Relaxed surfaces of InAl9Mg5Te20 (I-4)

Miller indices refer to the conventional cell with roughly a = 13.8 Å, c = 11.8 Å. A slab's termination, or an adsorbate's site, needn't be the most stable one. Unless it was free, the lattice is the bulk crystal's, which may come from another functional.

A (121) slab (18 Al, 2 In, 10 Mg and 40 Te atoms), relaxed in r2SCAN+rVV10 with the first 30 atoms held:
70
Lattice="11.443 0 0 2.2014 18.0981 0 0 0 24.1681" pbc="T T F"
Te 10.385 3.872 9.997
Te 3.974 7.504 9.995
Te 8.824 11.204 10.039
Te 2.517 14.771 9.988
Te 5.377 0.295 10.054
Mg 5.429 3.042 10.612
Mg 9.037 13.917 10.638
Mg 10.49 6.583 10.68
Mg 4.091 10.217 10.672
Mg 2.641 17.489 10.651
Te 9.328 0.243 11.418
Te 2.87 3.879 11.375
Te 7.942 7.533 11.361
Te 6.474 14.747 11.391
Te 1.595 11.129 11.511
Te 7.265 3.506 12.657
Te 12.244 7.027 12.815
Te 5.835 10.656 12.816
Te 10.843 14.232 12.759
Te 4.409 17.928 12.778
Al 2.058 2.385 13.385
Al 7.131 6.027 13.357
Al 12.178 9.582 13.443
Al 5.722 13.219 13.394
Al 10.76 16.782 13.392
Te 11.045 3.158 13.916
Te 4.677 6.808 13.905
Te 9.713 10.375 13.906
Te 3.273 14.042 13.887
Te 8.283 17.478 13.883
Te 12.251 11.979 7.005
Te 8.656 1 7.181
Te 2.297 4.549 7.158
Te 7.26 8.277 7.154
Te 5.863 15.471 7.198
Te 1.289 0.764 8.313
Te 6.303 4.442 8.277
Te 11.309 7.874 8.266
Te 4.795 11.654 8.313
Al 12.167 14.114 8.322
Te 9.886 15.31 8.311
Al 8.555 3.205 8.384
Al 2.168 6.744 8.386
Al 7.081 10.476 8.368
Al 5.769 17.663 8.435
Al 6.494 6.921 9.248
Al 1.449 3.252 9.251
In 11.493 10.52 9.262
Al 5.03 14.134 9.274
Al 10.084 17.776 9.292
In 6.237 2.057 14.908
Al 11.188 5.672 14.885
Al 4.814 9.306 14.902
Al 9.822 12.893 14.855
Al 3.42 16.547 14.861
Te 3.542 2.642 15.518
Te 8.656 6.199 15.468
Te 2.289 9.835 15.531
Te 7.287 13.385 15.482
Te 12.328 17.036 15.472
Mg 3.236 5.37 15.77
Mg 8.323 8.922 15.802
Mg 1.895 12.563 15.773
Mg 6.932 16.091 15.836
Mg 9.814 1.654 15.877
Te 0.998 6.06 17.042
Te 11.083 13.261 17.011
Te 4.684 16.886 17.023
Te 6.085 9.626 17.062
Te 7.625 2.378 17.206

A (100) slab (18 Al, 2 In, 10 Mg and 40 Te atoms), relaxed in r2SCAN+rVV10 with the first 30 atoms held:
70
Lattice="11.8744 0 0 0 13.8342 0 0 0 28.3455" pbc="T T F"
Te 7.271 8.848 11.43
Te 1.384 9.132 11.365
Te 10.414 2.232 11.562
Al 5.932 4.174 12.116
Al 3.019 11.048 12.124
Mg 8.851 11.056 12.108
Te 10.541 6.201 12.646
Te 7.273 13.269 12.774
Te 4.553 6.266 12.929
Te 1.46 12.987 12.946
Mg 3.024 1.394 13.492
Al 8.855 1.41 13.5
Al 0.005 8.319 13.457
Te 1.333 3.544 14.106
Te 4.604 10.309 14.087
Te 7.27 3.373 14.239
Te 10.541 10.442 14.258
Al 2.918 5.507 14.846
Mg 8.961 5.523 14.853
Al 5.942 12.432 14.888
Te 10.49 0.651 15.416
Te 7.397 7.765 15.399
Te 1.336 7.482 15.572
Te 4.603 0.716 15.7
Al 11.869 2.743 16.23
Mg 2.913 9.695 16.237
Al 8.956 9.703 16.221
Te 4.477 4.685 16.784
Te 1.334 11.903 16.915
Te 7.321 11.619 16.98
Te 10.548 3.17 7.193
Te 7.299 10.392 7.181
Te 7.101 0.805 8.11
Te 4.545 7.465 8.266
Al 11.171 5.212 8.421
Te 1.872 0.732 8.517
Te 10.214 7.544 8.544
Al 8.165 12.357 8.458
Al 5.962 9.352 9.158
Mg 4.671 0.093 9.273
Mg 8.83 2.702 9.277
Te 10.347 11.693 9.723
Al 2.409 2.855 9.765
Te 4.297 11.344 9.894
Te 7.27 4.914 10.02
Te 1.326 5.066 10.104
Mg 3.249 7.169 10.573
In 0.019 -0.001 10.694
Al 8.889 6.932 10.679
Te 4.455 2.17 11.244
Te 10.392 4.747 17.102
In 5.956 6.918 17.651
Al 2.951 13.82 17.666
Mg 9.186 13.582 17.773
Te 7.263 1.851 18.241
Te 1.333 2.003 18.326
Te 10.234 9.408 18.451
Al 8.346 4.062 18.581
Te 4.41 9.058 18.622
Mg 2.893 4.215 19.068
Mg 10.609 6.824 19.072
Al 0.025 11.399 19.187
Te 7.809 6.185 19.828
Te 4.277 13.207 19.801
Al 5.234 1.705 19.924
Al 2.228 8.394 19.887
Te 10.482 13.286 20.079
Te 1.163 6.112 20.235
Te 4.611 3.747 21.153
Te 1.362 10.359 21.165

A (121) slab (18 Al, 2 In, 10 Mg and 40 Te atoms), relaxed in r2SCAN+rVV10 with the first 25 atoms held:
70
Lattice="11.443 0 0 2.2014 18.0981 0 0 0 25.2198" pbc="T T F"
Te 7.304 2.855 11.142
Te 0.893 6.487 11.141
Te 10.88 13.754 11.133
Te 5.743 10.186 11.184
Te 4.498 17.376 11.199
Mg 2.348 2.025 11.758
Mg 7.409 5.566 11.826
Mg 12.453 9.2 11.818
Mg 5.957 12.9 11.784
Mg 11.003 16.472 11.796
Te 11.232 2.862 12.52
Te 4.861 6.516 12.506
Te 3.393 13.73 12.536
Te 8.449 17.324 12.563
Te 9.957 10.112 12.657
Te 4.184 2.489 13.802
Te 7.763 13.214 13.905
Te 12.771 16.91 13.923
Te 9.163 6.009 13.96
Te 2.755 9.639 13.961
Al 10.421 1.368 14.53
Al 4.05 5.01 14.502
Al 2.641 12.201 14.54
Al 7.68 15.765 14.537
Al 9.098 8.565 14.589
Te 2.566 0.113 7.224
Te 9.154 10.968 8.139
Te 5.134 0.072 8.303
Te 10.663 3.562 8.272
Te 4.181 7.305 8.294
Te 2.852 14.489 8.298
Al 3.176 16.951 9.022
Te 3.093 3.526 9.391
Te 8.229 6.864 9.42
Te 6.811 14.289 9.437
Al 10.54 5.748 9.508
Al 3.991 9.515 9.495
Te 1.715 10.693 9.481
Al 9.109 13.104 9.456
Te 12.072 17.828 9.465
Al 5.338 2.371 9.618
Al 9.862 2.2 10.349
Al 3.409 5.968 10.39
In 8.409 9.517 10.404
Al 1.977 13.221 10.368
Al 6.896 16.674 10.573
Te 8.006 2.288 14.987
Te 1.624 5.89 14.976
Te 6.659 9.437 14.996
Te 11.662 13.143 14.996
Te 5.266 16.627 14.965
Al 6.732 11.931 16.01
Al 11.779 15.632 16.04
Al 8.12 4.745 16.059
Al 1.732 8.34 16.058
In 3.433 1.13 16.318
Mg 6.263 0.766 16.503
Te 0.595 1.669 16.63
Te 5.573 5.214 16.633
Te 4.2 12.419 16.629
Te 9.209 16.186 16.618
Te 10.648 8.876 16.674
Mg 11.613 4.384 16.797
Mg 10.255 11.618 16.819
Mg 3.831 15.15 16.773
Mg 5.236 7.971 16.869
Te 8.041 12.329 18.131
Te 9.431 5.101 18.175
Te 3.029 8.635 18.205
Te 13.109 15.913 18.158

A (120) slab (36 Al, 4 In, 20 Mg and 80 Te atoms), relaxed in r2SCAN+rVV10:
140
Lattice="11.8744 0 0 0 30.9341 0 0 0 27.1328" pbc="T T F"
Te 1.74 4.766 6.919
Te 1.537 29.701 7.049
Te 1.551 11.003 7.084
Te 1.558 17.241 7.105
Te 1.582 23.389 7.065
Te 10.132 7.785 7.191
Te 10.296 1.569 7.327
Te 10.342 20.043 7.349
Te 10.441 26.272 7.286
Te 10.369 13.872 7.352
In 0.088 6.168 8.518
Al 0.059 0.032 8.65
Al 0.106 24.673 8.65
Al 0.087 12.293 8.681
Al 0.086 18.514 8.706
Mg 2.539 3.443 9.079
Mg 2.473 22.019 9.146
Mg 2.334 28.248 9.119
Mg 2.546 9.688 9.154
Mg 2.477 15.835 9.151
Al 9.346 2.711 9.335
Al 9.333 8.928 9.262
Al 9.428 15.07 9.333
Al 9.394 21.259 9.311
Al 9.478 27.44 9.273
Te 7.353 26.287 10.208
Te 7.238 1.565 10.33
Te 7.231 7.815 10.315
Te 7.288 13.963 10.31
Te 7.219 20.203 10.272
Te 4.631 17.091 10.446
Te 10.579 29.413 10.435
Te 4.463 29.574 10.368
Te 10.501 4.626 10.512
Te 4.602 4.736 10.482
Te 10.56 10.795 10.472
Te 4.62 10.966 10.512
Te 10.54 17.032 10.497
Te 10.586 23.187 10.454
Te 4.553 23.336 10.495
Te 1.261 1.515 10.568
Te 1.368 7.694 10.611
Te 1.306 13.795 10.572
Te 1.332 19.988 10.601
Te 1.281 26.164 10.574
Mg 8.887 0.009 12.031
Al 2.942 0.074 11.962
Al 3.024 6.23 11.987
Mg 8.799 6.202 12.032
Mg 8.85 12.35 12.033
Al 2.992 12.407 12.009
Al 5.94 15.456 12.049
Al 3.048 18.565 11.965
Mg 8.754 18.556 11.999
Al 5.911 21.695 12.044
Mg 8.876 24.739 12.013
Al 2.942 24.759 12.027
Al 5.921 3.088 12.062
Al 5.934 9.309 12.086
In 5.913 27.874 12.063
Te 1.466 16.942 13.314
Te 1.396 4.68 13.388
Te 1.359 10.872 13.415
Te 1.344 23.19 13.438
Te 1.355 29.447 13.406
Te 10.397 20.3 13.46
Te 4.541 1.416 13.556
Te 10.528 1.688 13.568
Te 4.573 7.623 13.583
Te 10.51 7.844 13.55
Te 4.591 13.779 13.565
Te 10.478 14.051 13.577
Te 4.579 19.991 13.55
Te 10.517 26.41 13.583
Te 7.296 4.595 13.718
Te 7.334 10.787 13.744
Te 7.292 16.954 13.727
Te 7.281 23.211 13.695
Te 4.46 26.101 13.673
Te 7.403 29.459 13.819
Al 11.871 6.158 15.046
Al 0.003 0.011 15.084
Mg 2.913 3.117 15.1
Al 8.929 3.06 15.124
Al 8.961 9.237 15.145
Mg 2.862 9.265 15.101
Al 11.858 12.379 15.071
Mg 2.95 15.458 15.102
In 11.85 18.527 15.07
Al 8.879 21.643 15.106
Mg 2.939 21.663 15.12
Al 11.849 24.706 15.089
Mg 2.816 27.845 15.133
Al 8.879 15.394 15.17
Al 8.986 27.836 15.168
Te 7.305 7.773 16.522
Te 7.269 26.413 16.532
Te 7.243 1.672 16.56
Te 10.557 4.501 16.621
Te 4.563 10.841 16.621
Te 7.199 13.952 16.564
Te 7.218 20.237 16.559
Te 10.49 23.065 16.638
Te 4.602 29.369 16.636
Te 4.623 4.672 16.661
Te 10.539 10.732 16.651
Te 4.642 16.988 16.698
Te 4.648 23.215 16.679
Te 10.568 29.31 16.687
Te 1.351 1.504 16.823
Te 1.293 7.652 16.818
Te 1.3 13.902 16.803
Te 10.4 16.828 16.765
Te 1.416 20.114 16.925
Te 1.282 26.198 16.86
Al 3.491 0.398 17.8
Al 3.409 12.756 17.798
Al 3.457 25.143 17.822
Al 3.396 6.539 17.871
Al 3.54 18.962 17.86
Mg 8.483 5.779 17.979
Mg 8.271 18.154 18.013
Mg 8.411 24.382 17.987
Mg 8.414 30.566 17.982
Mg 8.476 12.024 18.053
Al 6.024 27.887 18.427
Al 6.024 3.174 18.452
Al 5.996 15.435 18.483
Al 6.043 21.728 18.483
In 6.025 9.299 18.615
Te 4.432 1.595 19.78
Te 4.359 13.898 19.806
Te 4.503 20.129 19.846
Te 4.404 26.358 19.784
Te 4.195 7.682 19.942
Te 7.488 4.464 20.049
Te 7.495 29.161 20.028
Te 7.474 16.7 20.083
Te 7.52 23.013 20.068
Te 7.677 10.701 20.213

A (122) slab (45 Al, 5 In, 25 Mg and 100 Te atoms), relaxed in r2SCAN+rVV10 with the first 35 atoms held:
175
Lattice="18.2315 0 0 -7.734 29.0985 0 0 0 23.2506" pbc="T T F"
Te 11.292 0.837 11.476
Te 13.424 6.713 11.468
Te -2.666 12.5 11.487
Te -0.597 18.348 11.454
Te 1.594 24.014 11.496
Al 13.813 1.563 11.633
Te -0.639 5.386 11.627
Al 15.953 7.43 11.612
Te 5.166 9.601 11.635
Mg 7.873 10.309 11.609
Al 14.05 14.649 11.644
Te 7.295 15.478 11.623
Al -2.085 20.512 11.646
Te -6.781 27.065 11.647
Mg -4.077 27.784 11.629
Te 7.326 2.137 11.713
Al 9.812 3.009 11.664
Te 3.088 3.791 11.686
Mg 5.801 4.485 11.659
Al 11.922 8.867 11.681
Al -0.147 13.224 11.715
Te 11.571 13.765 11.738
Mg 10.027 16.098 11.702
Al 1.934 19.034 11.659
Te -4.556 19.602 11.736
Mg 12.143 21.943 11.696
Al 4.08 24.82 11.675
Te -2.645 25.395 11.725
In 0 26.308 11.659
Te 7.72 28.609 11.749
Te 9.44 7.991 11.783
Te 1.434 11.121 11.796
Te 3.542 16.958 11.797
Te 9.424 21.34 11.787
Te 5.674 22.73 11.753
Te -2.571 12.48 6.494
Te 11.637 0.79 6.703
Te 13.783 6.614 6.701
Te -0.309 18.251 6.68
Te 1.777 24.102 6.693
Te -0.58 5.253 7.143
Te 9.68 21.242 7.145
Te 7.26 2.131 7.197
Te 1.568 10.943 7.178
Te 11.405 13.73 7.239
Te 3.541 16.806 7.193
Te 5.641 22.725 7.169
Te -2.63 25.323 7.204
Te 7.787 28.495 7.21
Te 9.41 7.876 7.286
Te 7.606 15.336 7.346
Te -4.67 19.521 7.257
Te 3.431 3.67 7.374
Te 5.586 9.463 7.363
Te -6.434 26.935 7.394
Al 13.76 1.243 7.84
Al 15.91 7.1 7.818
In -0.334 12.94 7.785
Mg 13.972 14.202 7.794
Al 1.811 18.673 7.838
Al 3.89 24.563 7.846
Mg -0.069 25.828 7.78
Mg 9.825 2.517 7.856
Mg 11.975 8.297 7.909
Mg -2.101 19.978 7.855
Al 1.847 5.486 8.046
Al 3.985 11.267 8.044
Al 5.981 17.117 8.035
Al 8.104 23 7.964
Al 10.223 28.757 8.089
Te 4.297 0.064 9.296
Te 6.433 5.849 9.323
Te 8.509 11.692 9.281
Te 10.708 17.352 9.3
Te -5.577 23.284 9.309
Al 6.82 0.915 9.362
Al 11.036 12.505 9.413
Al 13.189 18.292 9.425
In 9.316 19.725 9.446
Al -3.054 24.137 9.388
Al 2.936 2.264 9.502
Te 14.228 3.131 9.519
Mg 16.937 3.753 9.476
Al 8.955 6.688 9.461
Al 5.065 8.045 9.475
Te -1.865 8.999 9.49
Al 7.159 13.903 9.47
Te 2.287 20.569 9.509
Mg 4.989 21.219 9.508
Al 11.302 25.493 9.499
Te 0.706 27.903 9.469
Mg 0.867 9.548 9.558
Mg 2.966 15.358 9.588
Te -3.456 16.149 9.617
Te -1.416 22.032 9.615
Te 4.396 26.409 9.563
Mg 7.113 27.003 9.555
Te 0.351 1.528 9.688
Te 10.528 4.532 9.656
Te 2.492 7.303 9.692
Te 12.634 10.373 9.654
Te 4.592 13.116 9.677
Te 0.25 14.851 9.663
Te 6.553 18.951 9.676
Te 8.724 24.745 9.704
Te 0.169 1.594 13.549
Te 2.163 7.462 13.524
Te 4.306 13.345 13.536
Te 6.441 19.13 13.539
Te 8.515 24.983 13.563
Al 6.818 13.965 13.735
Al 2.645 2.269 13.793
Te 10.006 4.559 13.779
Al 4.661 8.113 13.763
Te 12.158 10.357 13.836
Te 8.587 12.009 13.753
Te -3.971 16.186 13.764
Al 8.935 19.767 13.83
Te -1.85 22.032 13.78
Al 11.027 25.576 13.781
Te 4.385 0.27 13.868
Te 14.192 2.83 13.897
Mg 12.799 5.255 13.861
Te 6.429 6.132 13.879
Te -1.806 8.681 13.867
Al 0.637 9.663 13.91
Mg 14.958 11.082 13.905
Te 0.317 14.531 13.945
Al 2.758 15.527 13.937
Mg -1.173 16.919 13.881
Te 10.664 17.758 13.906
Te 2.438 20.309 13.895
Al 4.877 21.307 13.893
Te -5.465 23.578 13.918
Te 4.549 26.156 13.894
Al 6.977 27.18 13.909
Te 0.272 27.924 13.936
Mg 3.075 28.555 13.949
In 16.762 3.937 13.956
Mg 0.963 22.702 13.953
Mg 3.347 11.519 15.333
Al 9.549 2.632 15.443
Al 5.663 4.209 15.399
In 7.815 9.974 15.435
Al 13.734 14.256 15.41
Al 9.841 15.842 15.405
Mg 5.494 17.345 15.377
Al -2.399 20.09 15.403
Al 11.93 21.673 15.422
Mg 7.593 23.149 15.367
Al -4.152 27.465 15.393
Mg 9.743 28.943 15.417
Mg 1.366 5.742 15.492
Al 11.74 8.379 15.455
Al -0.244 25.922 15.485
Te 3.201 3.663 16.004
Te 5.135 9.455 16.001
Te 7.365 15.318 15.975
Te -6.619 26.926 16.009
Te 9.466 21.15 16.054
Te 5.166 22.441 16.138
Te 11.147 0.926 16.232
Te 13.323 6.625 16.164
Te 0.938 10.79 16.157
Te -2.937 12.517 16.201
Te 3.078 16.642 16.188
Te -0.842 18.345 16.184
Te 1.304 24.155 16.238
Te 7.282 28.314 16.154
Te -1.033 5.075 16.377
Te -4.761 19.985 16.449
Te 7.186 2.537 16.481
Te 11.373 14.162 16.46
Te -2.634 25.782 16.461
Te 9.45 8.192 16.603
